Relaxed structures: MoMn3Te4

In MoMn3Te4, every Te atom was replaced by S or Se. Each began in the structure of MoMn3Te4, and the atoms and the lattice relaxed within its symmetry.

MoMn3Te4 (P-43m), spin-polarized, relaxed in r2SCAN (VASP) (doubtful):
{"group": "P-43m", "cell": {"a": 6.179}, "sites": [["Mn", "3c", 0, 0.5, 0.5], ["Mo", "1b", 0.5, 0.5, 0.5], ["Te", "4e", 0.2446, 0.2446, 0.2446]]}

MoMn3Te4 (P-43m), spin-polarized, relaxed in SOGGA (VASP) (doubtful):
{"group": "P-43m", "cell": {"a": 5.767}, "sites": [["Mn", "3c", 0, 0.5, 0.5], ["Mo", "1b", 0.5, 0.5, 0.5], ["Te", "4e", 0.2297, 0.2297, 0.2297]]}

MoMn3S4 (P-43m), spin-polarized, relaxed in PBEsol (VASP) (doubtful):
{"group": "P-43m", "cell": {"a": 5.322}, "sites": [["Mn", "3c", 0, 0.5, 0.5], ["Mo", "1b", 0.5, 0.5, 0.5], ["S", "4e", 0.2468, 0.2468, 0.2468]]}

MoMn3S4 (P-43m), spin-polarized, relaxed in SOGGA (VASP) (doubtful):
{"group": "P-43m", "cell": {"a": 5.293}, "sites": [["Mn", "3c", 0, 0.5, 0.5], ["Mo", "1b", 0.5, 0.5, 0.5], ["S", "4e", 0.2455, 0.2455, 0.2455]]}

MoMn3Se4 (P-43m), spin-polarized, relaxed in PBEsol (VASP) (doubtful):
{"group": "P-43m", "cell": {"a": 5.497}, "sites": [["Mn", "3c", 0, 0.5, 0.5], ["Mo", "1b", 0.5, 0.5, 0.5], ["Se", "4e", 0.238, 0.238, 0.238]]}

MoMn3Se4 (P-43m), spin-polarized, relaxed in SOGGA (VASP) (doubtful):
{"group": "P-43m", "cell": {"a": 5.462}, "sites": [["Mn", "3c", 0, 0.5, 0.5], ["Mo", "1b", 0.5, 0.5, 0.5], ["Se", "4e", 0.2363, 0.2363, 0.2363]]}

MoMn3Se4 (P-43m), held on the lattice of MoMn3Te4, spin-polarized, relaxed in r2SCAN (VASP) (doubtful):
{"group": "P-43m", "cell": {"a": 6.177}, "sites": [["Mn", "3c", 0, 0.5, 0.5], ["Mo", "1b", 0.5, 0.5, 0.5], ["Se", "4e", 0.2645, 0.2645, 0.2645]]}

MoMn3Se4 (P-43m), held on the lattice of MoMn3Te4, spin-polarized, relaxed in PBEsol (VASP) (doubtful):
{"group": "P-43m", "cell": {"a": 5.84}, "sites": [["Mn", "3c", 0, 0.5, 0.5], ["Mo", "1b", 0.5, 0.5, 0.5], ["Se", "4e", 0.2557, 0.2557, 0.2557]]}

MoMn3Se4 (P-43m), held on the lattice of MoMn3Te4, spin-polarized, relaxed in SOGGA (VASP) (doubtful):
{"group": "P-43m", "cell": {"a": 5.767}, "sites": [["Mn", "3c", 0, 0.5, 0.5], ["Mo", "1b", 0.5, 0.5, 0.5], ["Se", "4e", 0.2527, 0.2527, 0.2527]]}
